Relaxed structures: amorphous Sn60Ga21Al19 oxide

A learned potential made each cell by melting and quenching, and DFT then relaxed it at 0 K.

A cell of the glass, with its volume free (Al7Ga7O63Sn21), relaxed in r2SCAN+rVV10:
98
Lattice="10.594 0 0 0 10.594 0 0 0 10.594" pbc="T T T"
O 5.342 10.319 0.025
Sn 6.706 4.257 0.116
O 0.079 5.452 0.349
Al 1.319 1.704 0.393
Sn 8.495 7.605 0.585
O 9.854 9.592 0.588
Sn 9.785 3.661 0.71
Ga 5.642 8.532 0.679
O 4.579 6.841 0.807
O 10.188 1.763 1.056
Sn 3.707 0.26 1.182
Al 8.937 0.506 1.207
O 7.353 5.941 1.155
O 2.095 2.996 1.294
O 1.7 0.175 1.53
O 5.256 4.275 1.53
O 7.96 3.46 1.61
O 1.623 7.766 1.629
O 7.291 8.85 1.691
O 4.095 9.011 1.761
Al 3.304 7.334 1.997
O 2.629 5.565 2.065
Sn 0.624 6.036 2.222
O 9.704 7.416 2.202
Sn 0.525 9.28 2.305
O 7.571 1.032 2.386
O 4.29 1.666 2.483
Sn 3.432 3.715 2.475
O 10.297 4.244 2.679
Ga 6.063 5.513 2.7
O 9.59 10.407 2.865
Sn 7.981 2.754 3.466
Sn 7.771 9.817 3.48
O 6.246 7.088 3.693
O 5.745 9.929 3.692
O 3.444 7.559 3.786
O 4.607 4.703 3.897
Ga 5.146 1.036 3.98
O 2.162 3.035 3.993
O 7.314 4.746 4.09
O 0.982 8.973 4.221
O 0.786 5.854 4.277
Ga 0.436 3.878 4.444
Ga 4.982 8.288 4.425
O 6.267 2.409 4.492
O 9.558 2.527 4.653
O 8.328 8.428 4.835
Sn 1.751 7.408 5.083
Sn 7.657 6.583 5.156
O 8.101 0.284 5.282
O 3.999 0.812 5.417
Sn 5.62 4.125 5.526
Sn 2.516 2.191 5.773
Al 9.591 1.074 5.977
O 5.632 8.797 6.044
O 0.78 1.127 6.238
O 1.11 3.707 6.225
O 9 5.418 6.197
O 6.107 5.973 6.336
O 3.154 7.07 6.387
O 3.988 3.566 6.516
Al 7.876 9.492 6.508
O 0.653 7.634 6.914
Ga 4.907 10.32 6.865
O 7.923 7.77 7.121
O 6.537 3.389 7.186
O 9.237 2.35 7.332
O 9.398 10.161 7.272
O 3.277 9.753 7.542
Sn 8.29 4.054 7.741
Sn 9.7 6.703 7.746
O 6.704 10.167 7.722
O 2.514 2.065 7.865
Sn 0.537 2.69 7.909
O 4.925 1.221 8.057
Sn 2.501 7.904 8.063
Sn 6.338 6.945 8.216
O 0.082 5.008 8.297
Sn 4.333 3.083 8.501
Ga 2.323 0.279 8.666
O 8.024 5.807 8.672
O 4.455 7.433 8.737
O 1.419 9.248 9.139
O 0.536 0.973 9.215
Sn 10.023 9.863 9.158
Sn 6.465 0.75 9.321
O 5.571 5.219 9.291
O 3.164 4.417 9.441
O 9.602 7.844 9.415
Al 1.338 5.017 9.637
O 2.222 6.584 9.59
O 8.4 3.545 9.747
O 0.773 3.264 9.852
Al 3.998 6.04 9.857
O 6.869 7.997 9.911
O 5.779 2.599 9.952
O 8.268 0.477 10.074
O 2.969 1.182 10.177

A cell of the glass, with its volume free (Al7Ga7O63Sn21), relaxed in r2SCAN+rVV10:
98
Lattice="10.4641 0 0 0 10.4641 0 0 0 10.4641" pbc="T T T"
O 4.27 2.117 0.006
Al 8.337 6.961 0.038
O 6.207 0.159 0.335
O 1.147 8.546 0.295
O 2.79 6.752 0.606
O 1.662 2.274 0.676
Al 2.279 3.918 0.751
O 5.427 5.099 0.832
O 3.159 10.409 0.766
O 10.033 0.655 1.214
O 0.678 4.533 1.153
O 4.699 8.395 1.162
Al 6.496 8.999 1.255
O 8.432 9.171 1.326
Ga 10.38 2.526 1.352
O 9.005 6.474 1.616
Sn 2.729 8.607 1.629
Sn 4.758 1.011 1.698
O 8.638 3.415 1.771
O 3.211 3.876 2.21
O 5.764 2.721 2.417
Sn 0.372 5.946 2.418
O 6.538 7.596 2.498
Al 9.124 10.31 2.481
Sn 4.961 4.727 2.702
O 5.885 10.058 2.749
O 1.239 7.695 2.909
O 3.363 1.303 3.177
O 8.319 1.135 3.364
Sn 7.49 2.96 3.408
O 0.551 2.437 3.511
O 4.228 6.549 3.457
Sn 7.923 6.646 3.494
O 3.362 9.195 3.465
O 6.831 4.903 3.567
O 10.432 10.207 3.718
O 1.68 5.104 3.862
O 9.565 5.463 3.927
Sn 2.448 3.002 4.006
Sn 5.208 8.39 3.953
O 9.134 8.093 4.204
O 4.166 4.214 4.52
Al 3.365 0.256 4.66
Sn 0.642 8.555 4.672
Sn 9.79 1.305 4.846
O 8.855 3.13 5.005
O 6.81 7.691 5.035
Sn 3.075 6.126 5.108
O 6.319 2.343 5.258
Ga 0.229 4.922 5.316
O 4.927 10.067 5.408
O 3.37 1.916 5.55
O 1.996 9.846 5.515
O 1.088 6.748 5.722
O 8.058 10.349 5.688
O 3.983 7.788 5.777
Al 8.284 8.576 5.789
Ga 6.43 0.619 5.926
O 1.536 3.812 5.997
Sn 4.846 3.373 6.209
O 10.07 8.871 6.425
O 0.185 1.097 6.618
Ga 8.22 3.849 6.62
O 6.594 4.71 6.619
O 3.677 5.207 6.776
O 9.706 4.947 6.928
O 8.402 7.145 6.947
Ga 1.276 10.009 7.275
Sn 4.397 9.033 7.395
Sn 10.309 7.029 7.61
O 6.19 8.273 7.631
O 5.8 0.499 7.683
O 8.206 2.356 7.673
Sn 6.757 6.384 7.796
Sn 2.314 4.27 7.923
O 3.067 0.009 7.984
O 4.285 3.023 8.039
O 1.346 8.319 8.088
Sn 10.029 1.843 8.404
O 1.529 2.543 8.487
O 1.247 5.916 8.652
O 5.334 5.582 8.883
O 3.732 7.871 8.965
O 0.744 0.267 9.097
O 8.698 0.287 9.108
Sn 6.888 1.104 9.187
O 9.443 7.826 9.422
O 8.089 5.513 9.489
Al 2.039 7.426 9.484
Sn 2.612 1.163 9.691
Ga 4.947 3.804 9.695
O 6.681 2.988 9.846
O 3.123 4.469 9.805
O 9.661 2.939 10.001
Sn 9.934 9.609 10.285
Ga 8.17 3.919 10.446
Sn 4.833 6.846 10.393
O 6.754 7.706 10.356

A cell of the glass, with its volume free (Al6Ga8O63Sn21), relaxed in r2SCAN+rVV10:
98
Lattice="10.593 0 0 0 10.593 0 0 0 10.593" pbc="T T T"
Ga 9.193 6.144 0.064
O 0.467 6.225 0.06
O 5.715 4.803 0.192
Sn 6.66 9.027 0.288
O 1.76 1.029 0.367
Al 9.819 3.162 0.489
Sn 1.885 4.605 0.547
Sn 3.15 10.289 0.603
O 8.552 4.492 0.785
Sn 4.709 3 0.937
O 8.295 7.531 0.949
O 5.417 7.54 1.031
O 2.36 8.567 1.299
Sn 9.607 8.983 1.379
O 9.693 1.789 1.509
O 4.16 1.126 1.7
O 0.295 4.147 1.734
O 3.33 4.141 1.969
O 6.559 9.883 2.05
O 6.262 2.601 2.263
O 10.586 7.597 2.576
Ga 5.531 6.98 2.761
O 9.196 10.244 2.839
O 1.648 1.446 3.095
O 5.608 5.169 3.059
Sn 10.366 5.512 3.107
Sn 7.087 0.74 3.233
O 1.709 5.879 3.232
Sn 10.364 1.911 3.334
Sn 2.006 8.002 3.348
Sn 7.193 4 3.449
O 8.445 5.582 3.525
O 3.82 7.02 3.466
O 3.427 9.576 3.533
Sn 3.48 1.086 3.652
O 8.288 2.274 3.778
Sn 3.539 4.963 3.885
O 6.273 7.982 4.187
O 3.934 2.959 4.342
O 10.557 3.751 4.29
O 5.361 0.443 4.366
O 0.895 9.396 4.363
Ga 9.56 9.772 4.597
Ga 4.862 9.2 4.659
O 7.768 10.417 5.001
O 10.36 0.897 5.169
O 9.254 8.021 5.23
O 6.923 4.042 5.416
Al 7.514 7.612 5.408
O 1.916 7.265 5.496
O 4.596 5.643 5.592
O 2.738 0.878 5.652
O 2.372 4.501 5.663
Al 1.221 10.569 5.672
Ga 3.146 2.71 6.108
Sn 0.532 3.995 6.199
O 4.14 8.753 6.349
O 9.976 5.611 6.383
O 7.412 6.211 6.517
Al 8.222 4.597 6.591
Sn 0.213 7.51 6.599
Al 5.623 4.574 6.693
Al 7.196 10.346 6.673
O 9.37 3.227 6.833
O 7.054 8.623 6.801
Sn 3.426 6.756 6.872
O 4.701 3.057 6.982
O 0.579 9.522 7.014
O 1.655 2.781 7.347
O 5.755 0.317 7.521
O 8.495 0.319 7.689
O 6.984 3.916 7.799
O 4.798 5.546 8.039
O 1.592 6.831 8.02
Ga 9.246 1.956 8.103
Ga 7.703 7.251 8.074
O 9.448 7.935 8.144
Sn 4.172 9.71 8.217
Ga 5.171 1.928 8.323
O 3.51 1.072 8.48
O 0.144 1.021 8.677
O 3.92 7.748 8.683
Sn 9.881 9.81 8.771
O 8.289 5.72 9.102
Sn 1.841 2 9.258
O 6.464 7.743 9.319
O 2.416 9.535 9.333
O 8.708 2.626 9.694
Sn 7.268 3.996 9.773
O 5.91 2.36 9.943
O 0.613 3.504 9.936
Sn 4.939 6.433 9.881
Sn 1.789 7.672 9.945
O 3.226 3.339 10.111
O 4.948 9.954 10.163
O 0.196 8.931 10.357
O 8.443 9.906 10.374
O 3.031 6.166 10.552

A cell of the glass, with its volume free (Al7Ga7O63Sn21), relaxed in r2SCAN+rVV10:
98
Lattice="10.6664 0 0 0 10.6664 0 0 0 10.6664" pbc="T T T"
O 8.154 3.562 0.201
O 5.282 3.981 0.179
O 2.267 10.12 0.443
Al 3.774 0.455 0.493
Ga 2.849 5.449 0.759
O 7.401 6.67 0.812
Sn 9.248 7.74 0.913
Sn 0.466 0.124 0.952
O 9.776 1.632 1.107
O 4.113 6.739 1.242
Sn 5.751 7.819 1.179
Sn 2.452 8.215 1.305
O 7.011 9.477 1.263
O 0.284 8.839 1.389
O 4.27 9.435 1.529
O 6.508 2.044 1.624
Sn 7.894 4.921 1.662
O 3.619 1.676 1.801
O 9.65 5.848 1.812
O 1.58 6.391 1.796
Sn 4.858 3.258 2.062
O 3.078 4.172 2.205
Sn 8.344 1.858 2.489
O 6.065 4.884 2.541
O 1.198 0.855 2.731
Ga 2.029 2.622 2.785
O 0.432 3.561 2.841
O 8.675 8.305 2.758
Al 7.329 9.555 3.1
Sn 0.502 5.463 3.174
O 8.608 0.157 3.26
O 8.234 3.652 3.29
O 5.908 8.14 3.256
Al 4.441 9.424 3.363
O 3.081 8.189 3.459
O 5.85 10.56 3.533
O 5.17 2.888 4.1
Ga 9.644 8.533 4.308
Sn 6.443 4.472 4.513
O 10.42 6.82 4.454
O 3.533 10.6 4.452
Sn 1.503 0.351 4.733
O 2.32 2.352 4.674
O 7.717 6.081 4.703
O 1.962 5.516 4.802
O 0.498 9.332 4.841
Sn 5.206 1.08 4.993
O 5.035 5.894 4.957
O 7.807 8.96 5.004
Sn 3.402 6.998 5.062
Ga 6.453 7.441 5.061
O 10.487 1.168 5.637
O 6.965 1.066 5.835
O 4.864 8.327 5.836
O 9.996 4.567 5.88
Sn 0.593 6.221 6.23
Al 2.795 2.877 6.284
O 7.07 3.947 6.263
Ga 10.267 2.842 6.402
Ga 7.632 10.189 6.466
O 4.126 1.666 6.636
Sn 8.211 5.51 6.743
O 2.191 7.428 6.653
O 1.919 0.195 6.882
O 6.923 7.085 7.017
O 9.628 7.06 7.13
O 1.298 2.838 7.283
O 3.282 4.152 7.379
O 9.119 9.727 7.446
Sn 0.06 0.223 7.662
O 9.492 1.95 7.838
Sn 5.399 8.039 7.901
O 6.408 9.845 7.885
Sn 3.518 0.436 8.101
O 0.944 5.541 8.103
O 5.866 3.079 8.448
O 4.402 6.422 8.405
O 0.635 8.979 8.444
O 3.696 9.155 8.359
O 8.729 4.725 8.482
Ga 2.202 7.968 8.509
Al 9.672 8.256 8.533
Al 1.758 4.019 8.577
Sn 4.631 4.542 8.825
Al 10.178 5.352 9.173
O 0.194 0.768 9.679
O 3.093 1.449 9.672
O 7.9 1.138 9.804
Sn 9.566 2.387 9.812
O 0.289 3.842 9.793
O 2.879 4.445 9.895
O 9.951 6.922 9.852
O 5.892 8.281 9.875
Sn 7.005 9.984 9.934
O 8.786 9.024 9.967
O 5.364 0.554 10.233
Sn 6.409 2.404 10.209
O 2.277 7.281 10.186
